Relaxed structures: amorphous Zn50In40Sn10 oxide

A learned potential made each cell by melting and quenching, and DFT then relaxed it at 0 K.

A cell of the glass, with its volume free (In18O57Sn4Zn22), relaxed in r2SCAN+rVV10:
101
Lattice="10.8746 0 0 0 10.8746 0 0 0 10.8746" pbc="T T T"
O 9.465 0.28 0.119
O 5.958 4.446 0.221
O 8.818 7.185 0.24
Sn 7.746 3.501 0.336
In 6.009 0.302 0.393
O 0.293 8.984 0.567
O 1.357 0.723 0.677
Zn 4.076 4.607 0.664
In 8.962 9.225 0.706
Zn 6.769 6.346 0.754
O 0.317 5.854 1.079
O 4.197 0.909 1.215
O 2.768 3.36 1.276
Zn 3.955 7.868 1.361
In 10.15 1.783 1.545
O 7.986 5.025 1.74
O 3.485 6.016 2.027
O 5.882 7.439 2.068
O 7.969 2.373 2.173
In 1.355 10.055 2.171
In 1.565 4.744 2.335
In 9.535 6.371 2.279
O 6.451 10.589 2.341
Zn 3.775 2.426 2.626
O 8.875 8.545 2.695
O 3.234 9.136 2.693
O 0.106 3.227 2.859
O 10.68 0.437 3.034
Zn 6.946 8.81 2.982
Zn 4.443 10.603 2.975
Zn 7.751 4.075 3.519
O 5.389 2.9 3.644
In 4.838 6.522 3.622
O 2.835 0.944 3.701
O 0.28 5.874 3.654
In 6.873 1.367 3.761
O 0.755 9.064 3.913
Zn 9.722 9.889 4.097
In 1.092 1.984 4.171
O 2.579 3.795 4.304
O 8.574 5.733 4.251
Zn 0.112 7.533 4.742
O 6.29 8.277 4.744
Zn 2.557 8.811 4.684
O 5.337 0.137 4.762
O 8.244 0.144 4.924
O 3.339 7.079 4.946
Zn 10.249 5.034 5.184
O 5.575 5.454 5.214
O 7.813 2.974 5.253
Zn 2.229 5.434 5.29
In 4.522 3.614 5.481
Zn 3.566 0.533 5.565
In 7.72 7.064 5.613
O 9.406 8.395 5.572
O 0.214 1.465 5.919
Zn 9.186 1.553 5.977
In 6.667 9.997 6.021
O 0.772 6.34 6.053
O 2.504 9.985 6.2
Zn 4.472 6.601 6.569
O 4.089 1.967 6.718
O 9.8 4.443 6.902
O 3.391 4.898 6.88
Sn 7.871 3.906 7.133
O 7.367 5.866 7.215
Zn 9.488 9.038 7.395
O 7.416 8.667 7.508
O 6.726 0.513 7.621
Zn 0.898 0.902 7.602
O 5.973 3.603 7.798
Zn 0.734 6.676 7.809
O 4.375 8.078 7.779
O 8.863 2.23 7.866
Zn 2.725 9.299 7.955
Sn 5.312 1.752 8.337
O 10.136 10.587 8.307
In 2.531 4.081 8.614
O 10.003 7.566 8.614
O 1.159 2.514 8.721
In 10.297 3.646 8.939
In 8.256 6.617 9.015
O 1.771 7.873 8.97
O 2.014 10.828 8.994
In 8.37 0.607 9.125
In 5.84 8.825 9.098
Zn 5.639 5.011 9.169
O 0.789 5.257 9.165
O 8.24 4.512 9.334
O 4.728 0.144 9.47
O 3.872 2.639 9.525
Zn 3.501 7.224 9.518
O 3.77 5.379 9.725
O 6.33 6.817 9.735
Zn 0.353 10.452 10.06
O 6.885 1.887 10.155
O 7.296 9.813 10.274
Sn 2.975 1.083 10.426
In 0.351 7.122 10.408
O 4.257 8.654 10.581
O 9.669 3.02 10.861

A cell of the glass, with its volume free (In16O55Sn5Zn21), relaxed in r2SCAN+rVV10:
97
Lattice="10.663 0 0 0 10.663 0 0 0 10.663" pbc="T T T"
O 9.996 8.45 0.281
Zn 1.783 4.529 0.749
O 0.363 5.825 0.69
O 8.373 6.243 0.696
O 9.989 0.827 0.767
O 8.039 3.447 0.933
Zn 4.455 5.676 0.971
In 3.021 9.257 0.978
O 7.575 9.311 1.008
O 5.697 1.663 1.18
In 0.969 1.832 1.783
O 5.693 7.232 1.812
In 9.298 4.768 2.022
Zn 10.657 7.534 1.955
In 6.13 10.446 1.964
Zn 8.971 10.492 2.027
O 1.818 10.616 2.069
O 5.387 4.396 2.241
O 2.977 2.348 2.3
O 2.84 5.254 2.292
In 7.823 7.609 2.276
Sn 6.67 2.88 2.473
O 0.288 3.684 2.5
O 1.726 8.062 2.587
O 4.293 9.839 2.645
O 7.698 1.087 2.961
O 9.581 9.054 3.091
O 9.418 6.47 3.23
Zn 3.439 0.785 3.331
Sn 3.784 3.783 3.411
Zn 5.068 8.191 3.412
O 6.845 8.955 3.626
O 8.028 3.748 3.727
In 0.776 9.743 3.677
In 2.402 6.612 3.861
O 0.217 1.101 3.96
O 5.238 2.449 4.062
Zn 0.529 3.881 4.361
In 8.889 1.74 4.668
O 3.909 5.289 4.848
O 3.779 7.952 4.784
O 2.325 3.173 4.888
Zn 9.926 6.615 5.12
O 1.017 5.701 5.159
Zn 7.898 9.156 5.198
O 3.426 0.619 5.316
O 1.226 9 5.547
Zn 7.303 4.225 5.585
Zn 1.409 1.539 5.652
O 10.268 2.913 5.785
Zn 3.101 9.46 5.878
O 8.804 0.042 5.992
In 5.054 1.851 6.123
O 7.221 2.36 6.117
O 8.763 5.371 6.131
In 4.81 6.732 6.138
O 9.167 8.007 6.256
O 6.364 8.114 6.265
In 2.487 4.584 6.479
O 6.19 5.324 6.979
In 10.586 9.336 7.127
O 4.071 3.346 7.264
O 1.236 0.633 7.421
In 9.876 4.189 7.438
In 7.737 6.843 7.398
O 5.831 0.574 7.681
In 8.022 1.072 7.675
O 3.537 6.082 7.698
O 3.705 8.985 7.689
Zn 5.661 9.313 7.669
O 1.219 3.849 7.968
O 0.61 7.446 8.416
Zn 2.82 10.588 8.487
O 9.301 2.526 8.606
Sn 4.901 4.668 8.603
Zn 0.49 1.896 8.699
O 9.604 10.245 8.698
O 8.862 5.573 8.827
Zn 2.586 7.621 8.883
O 7.036 8.341 8.853
O 3.613 1.431 9.334
Zn 2.622 3.037 9.334
O 6.157 3.235 9.313
O 7.473 0.787 9.754
Sn 5.518 1.312 9.819
O 5.872 5.92 9.855
Sn 10.076 6.767 9.903
O 1.928 9.583 9.886
Zn 8.21 9.557 9.864
O 3.499 4.54 10.162
Zn 7.399 4.794 10.256
Zn 0.186 10.117 10.301
In 5.673 7.962 10.442
Zn 8.8 2.062 10.482
O 1.06 2.756 10.508
O 3.592 7.461 10.627
O 5.03 10.004 10.588

A cell of the glass, with its volume free (In18O57Sn4Zn22), relaxed in r2SCAN+rVV10:
101
Lattice="10.837 0 0 0 10.837 0 0 0 10.837" pbc="T T T"
O 0.31 2.19 0.027
Zn 10.675 5.869 0.235
O 2.966 2.904 0.291
O 8.631 8.547 0.43
In 4.886 6.436 0.523
Zn 6.73 8.997 0.473
O 0.284 10.12 0.589
In 1.748 0.825 0.668
O 6.189 1.909 0.744
O 3.677 10.73 0.704
Zn 2.082 4.511 1.002
Zn 4.669 3.286 1.079
O 5.992 4.749 1.239
O 5.29 8.165 1.504
Zn 0.812 8.428 1.538
In 9.203 10.478 1.461
Zn 10.324 2.936 1.617
O 8.653 4.132 1.576
O 3.275 5.802 1.739
Zn 7.645 2.499 1.917
O 10.759 6.548 1.985
Zn 9.156 7.569 2.013
O 7.054 10.229 2.138
In 5.362 0.727 2.263
Zn 3.14 9.873 2.423
O 9.275 1.493 2.514
O 1.009 3.738 2.514
Zn 7.35 5.33 2.609
O 1.756 0.551 2.879
O 4.219 2.523 2.956
O 7.593 7.216 3.054
O 1.972 8.538 3.078
O 9.872 9.234 3.061
Zn 2.241 2.385 3.45
Zn 0.278 5.282 3.422
In 6.164 8.768 3.442
In 3.157 6.81 3.49
O 6.723 1.908 3.607
O 4.583 10.261 3.692
O 6.839 4.594 4.293
In 0.622 9.978 4.328
In 8.472 1.065 4.429
O 4.751 7.623 4.504
Sn 5.391 3.093 4.621
O 1.693 5.98 4.619
O 9.832 6.016 4.631
Zn 8.855 7.795 4.62
O 4.17 4.734 4.832
O 1.943 2.703 5.332
O 7.519 10.164 5.267
Zn 8.513 4.951 5.436
In 5.757 6.057 5.434
Zn 3.682 10.767 5.434
O 10.23 0.553 5.486
O 8.884 2.898 5.562
O 10.309 8.635 5.68
O 4.826 1.458 5.768
O 7.532 7.068 5.852
O 2.015 10.072 5.912
In 2.499 4.626 6.123
In 0.419 6.814 6.123
In 0.068 2.54 6.166
O 5.938 3.656 6.626
Zn 6.175 10.817 6.56
O 0.458 4.682 6.767
In 9.074 9.968 6.867
O 2.504 6.717 7.099
Zn 3.933 8.147 7.163
O 5.278 6.721 7.336
O 4.605 9.976 7.267
In 7.78 2.993 7.381
O 8.424 5.004 7.427
Zn 4.573 2.45 7.465
O 7.586 0.831 7.688
Zn 1.514 10.272 7.772
O 3.321 3.847 7.976
In 7.386 6.832 7.983
O 10.761 2.513 8.233
O 0.055 7.142 8.179
O 8.288 8.636 8.309
Zn 10.214 5.049 8.366
O 10.523 10.297 8.408
Zn 4.643 5.292 8.487
O 2.759 8.913 8.813
O 4.992 1.443 9.012
O 2.288 0.78 9.127
Sn 1.903 6.953 9.079
In 1.787 2.983 9.277
O 7.534 2.944 9.424
Sn 4.023 10.492 9.362
Zn 10.139 1.138 9.468
O 6.276 5.936 9.631
In 9.96 8.602 9.603
Sn 6.85 1.05 9.729
O 3.611 6.295 9.782
O 1.192 4.981 9.918
O 9.198 5.769 9.907
O 5.94 10.033 9.915
O 8.606 0.54 10.486
In 7.618 4.639 10.563
O 0.787 7.65 10.595

A cell of the glass, with its volume free (In16O55Sn5Zn21), relaxed in r2SCAN+rVV10:
97
Lattice="10.7542 0 0 0 10.7542 0 0 0 10.7542" pbc="T T T"
Zn 3.501 3.303 0.03
Zn 0.401 3.664 0.032
Zn 5.894 0.59 0.229
O 10.454 8.087 0.238
O 3.52 5.214 0.288
Zn 8.567 1.727 0.479
O 2.127 10.394 0.694
O 4.807 2.179 1.013
O 6.684 5.187 1.126
O 7.541 8.003 1.072
In 9.124 9.439 1.149
O 7.566 0.113 1.253
O 10.195 2.512 1.308
O 4.895 10.044 1.335
O 9.32 5.193 1.379
Sn 0.135 6.483 1.401
Sn 3.222 8.867 1.387
In 0.784 0.99 1.529
O 4.517 7.299 1.762
O 1.839 7.464 2.031
O 7.742 2.604 2.088
O 1.347 4.843 2.146
In 5.959 3.528 2.308
Sn 3.084 5.877 2.278
Zn 6.126 8.811 2.275
In 3.899 0.921 2.524
In 7.929 6.276 2.526
O 10.249 10.373 2.645
Zn 9.335 3.506 2.755
O 9.808 7.368 2.949
O 4.343 4.569 3.049
Zn 7.363 0.85 3.105
O 2.05 1.872 3.093
O 3.045 9.813 3.174
O 6.655 7.37 3.628
O 5.314 1.863 3.823
O 6.979 4.66 3.964
O 6.307 10.017 3.99
In 1.637 3.885 4.054
In 10.549 8.987 4.132
O 10.305 4.04 4.311
O 2.697 5.774 4.502
In 5.16 5.775 4.67
O 8.003 1.574 4.768
Zn 3.372 8.822 4.765
Zn 1.959 1.225 5.01
O 1.409 8.283 5.18
Sn 6.766 8.493 5.304
O 4.8 7.714 5.351
O 0.392 0.128 5.458
In 5.236 0.537 5.454
In 6.899 3.19 5.503
O 8.832 9.146 5.524
Zn 9.28 0.518 5.633
O 3.284 10.689 5.734
O 2.328 2.972 5.777
Zn 9.648 4.854 5.851
O 5.326 4.508 6.349
In 1.914 6.561 6.33
O 7.447 6.983 6.458
O 6.057 9.785 6.747
In 1.584 9.755 6.806
O 8.215 4.099 6.879
O 10.542 6.22 6.911
O 6.062 1.801 7.015
Zn 3.509 3.829 7.087
In 9.128 7.887 7.372
O 2.837 8.14 7.383
O 8.831 0.993 7.512
Zn 6.836 5.564 7.6
O 2.485 5.308 7.855
Sn 6.919 0.254 8.132
O 10.747 9.077 8.074
Zn 8.71 2.788 8.24
In 4.208 8.976 8.637
O 2.322 10.471 8.638
O 3.871 2.861 8.821
Zn 5.775 2.94 8.781
Zn 10.302 5.587 8.799
O 8.071 9.442 8.757
Zn 9.706 10.623 8.776
O 8.564 6.542 9.049
Zn 2.703 1.404 9.217
O 5.266 10.676 9.244
O 6.366 4.709 9.265
O 5.639 7.587 9.276
O 9.586 3.845 9.517
Zn 2.472 6.169 9.547
O 7.282 1.778 9.589
Zn 7.465 7.968 9.872
In 1.077 9.277 9.954
O 2.883 8.063 10.201
O 0.754 5.619 10.344
Zn 8.114 4.892 10.41
O 10.214 0.092 10.573
In 5.347 6.128 10.648
O 1.822 2.333 10.695

A cell of the glass, with its volume free (In18O57Sn4Zn22), relaxed in r2SCAN+rVV10:
101
Lattice="10.9625 0 0 0 10.9625 0 0 0 10.9625" pbc="T T T"
O 10.218 9.343 0.106
In 2.787 8.282 0.156
O 7.2 2.697 0.319
O 1.523 0.929 0.455
O 1.214 3.954 0.817
Sn 6.28 4.405 0.763
O 3.696 9.913 1.03
Sn 0.019 2.298 1.077
O 4.387 4.936 1.119
O 3.83 1.95 1.436
Zn 9.251 5.202 1.391
Zn 7.323 7.62 1.406
O 9.684 0.808 1.693
Zn 3.051 3.684 1.712
O 6.403 0.428 1.777
O 7.361 5.757 1.798
Zn 5.375 9.785 1.934
O 9.577 3.43 1.976
In 1.347 5.983 2.032
In 2.524 0.287 2.188
In 8.049 2 2.233
O 10.365 6.608 2.229
In 10.098 9.87 2.252
O 2.587 7.628 2.43
O 8.467 8.757 2.57
O 6.326 3.55 2.671
O 5.913 8.193 2.904
O 1.066 1.913 2.974
In 5.272 1.748 3.06
O 1.014 10.018 3.178
O 2.288 4.579 3.259
Zn 4.221 7.243 3.399
O 3.956 0.204 3.739
Zn 0.835 3.536 4.072
In 6.544 5.037 4.104
Zn 9.897 6.225 4.108
O 7.212 1.65 4.168
Sn 7.592 8.429 4.298
Zn 0.37 0.798 4.431
O 7.957 6.477 4.546
In 1.626 8.503 4.493
O 4.727 5.84 4.597
O 10.193 4.345 4.661
O 9.733 10.824 4.676
O 0.7 6.729 4.818
O 4.558 2.771 4.864
Zn 3.467 4.454 4.864
O 3.623 8.378 5.086
Zn 4.735 9.948 5.093
O 6.628 9.844 5.238
Zn 8.021 0.354 5.347
Zn 3.311 1.433 5.341
O 9.136 8.499 5.67
O 1.607 0.967 5.901
Zn 6.199 2.327 5.866
O 1.892 3.841 5.886
O 6.971 4.099 5.973
In 9.011 3.758 6.235
Zn 10.258 9.969 6.425
O 4.346 0.274 6.597
In 0.816 5.543 6.562
O 1.168 9.256 6.556
O 10.058 2.067 6.838
Zn 3.673 7.554 6.853
O 7.223 1.13 7.019
O 9.689 5.632 7.081
In 8.456 7.293 7.181
In 1.088 2.457 7.369
O 6.559 6.505 7.53
O 2.165 6.711 7.644
In 2.736 10.316 7.629
O 4.507 8.95 7.952
In 5.95 10.692 7.967
Zn 6.756 4.684 8.097
O 7.352 9.03 8.084
Zn 0.854 8.06 8.207
O 9.944 10.596 8.324
O 8.298 3.587 8.354
O 0.563 4.259 8.379
In 8.841 1.59 8.592
O 1.991 1.059 8.666
O 9.908 7.909 8.745
Zn 9.706 4.762 8.997
In 5.906 7.65 9.151
O 1.799 9.328 9.433
O 4.931 0.736 9.557
O 3.149 3.742 9.584
Sn 8.678 9.422 9.59
O 7.682 0.215 9.715
O 6.064 5.135 9.851
In 0.457 10.942 9.861
Zn 1.481 4.76 9.988
O 10.395 1.885 10.088
Zn 4.079 5.307 10.121
In 3.295 1.784 10.241
O 4.247 7.194 10.23
O 9.469 5.733 10.55
Zn 10.491 7.321 10.716
O 7.261 8.374 10.652
Zn 6.314 0.993 10.866
O 1.4 6.649 10.899
